Relaxed structures from a DFT study of GaMe3 adsorbed on Ru(0001), with a quarter layer of O in hcp hollows (2×2)

They can include metastable forms and reference structures, such as a clean host or a free molecule. Learned potentials proposed many of the starting structures, and made any amorphous part.

A slab (C3GaH9O4Ru64), relaxed in vdW-DF2 with the first 32 atoms held:
81
Lattice="11.1785 0 0 -5.5893 9.6809 0 0 0 29.0136" pbc="T T F"
Ru 0 1.613 5.181
Ru 2.795 1.613 5.181
Ru 5.589 1.613 5.181
Ru 8.384 1.613 5.181
Ru -1.398 4.034 5.181
Ru 1.398 4.034 5.181
Ru 4.191 4.034 5.181
Ru 6.987 4.034 5.181
Ru -2.795 6.455 5.181
Ru 0 6.455 5.181
Ru 2.795 6.455 5.181
Ru 5.589 6.455 5.181
Ru -4.191 8.874 5.181
Ru -1.398 8.874 5.181
Ru 1.398 8.874 5.181
Ru 4.191 8.874 5.181
Ru 1.398 0.807 7.384
Ru 4.191 0.807 7.384
Ru 6.987 0.807 7.384
Ru 9.782 0.807 7.384
Ru 0 3.227 7.384
Ru 2.795 3.227 7.384
Ru 5.589 3.227 7.384
Ru 8.384 3.227 7.384
Ru -1.398 5.647 7.384
Ru 1.398 5.647 7.384
Ru 4.191 5.647 7.384
Ru 6.987 5.647 7.384
Ru -2.795 8.068 7.384
Ru 0 8.068 7.384
Ru 2.795 8.068 7.384
Ru 5.589 8.068 7.384
Ru -0.001 1.613 9.525
Ru 5.599 1.613 9.525
Ru -2.79 6.449 9.536
Ru 2.799 6.448 9.538
Ru 2.799 1.59 9.602
Ru 8.387 1.591 9.61
Ru -1.371 4.041 9.61
Ru 1.377 4.044 9.603
Ru 4.218 4.042 9.605
Ru 6.967 4.043 9.605
Ru 0.002 6.439 9.608
Ru 5.593 6.441 9.608
Ru -4.172 8.88 9.591
Ru -1.412 8.881 9.59
Ru 1.41 8.88 9.612
Ru 4.185 8.879 9.61
Ru 2.796 3.225 11.679
Ru 8.385 3.228 11.675
Ru 1.444 0.787 11.77
Ru 4.155 0.794 11.773
Ru 7.087 0.761 11.764
Ru 9.69 0.765 11.761
Ru 0.001 3.327 11.771
Ru 5.589 3.325 11.772
Ru -1.309 5.586 11.769
Ru 1.306 5.577 11.761
Ru 4.292 5.572 11.763
Ru 6.907 5.59 11.764
Ru -2.795 8.139 11.778
Ru 0.01 8.059 11.754
Ru 5.583 8.059 11.755
Ru 2.796 8.171 11.757
O -0.061 1.643 12.931
O 5.668 1.642 12.935
O -2.787 6.406 12.918
O 2.8 6.428 12.865
Ga 2.806 0.147 13.88
C 0.133 7.984 13.955
C 5.46 7.986 13.955
H 1.027 7.448 14.271
H 4.567 7.448 14.273
H -0.751 7.469 14.336
H 6.345 7.473 14.336
H 0.172 9.007 14.337
H 5.419 9.008 14.335
C 2.796 0.061 15.88
H 1.903 0.564 16.249
H -2.801 8.693 16.178
H 3.692 0.551 16.257
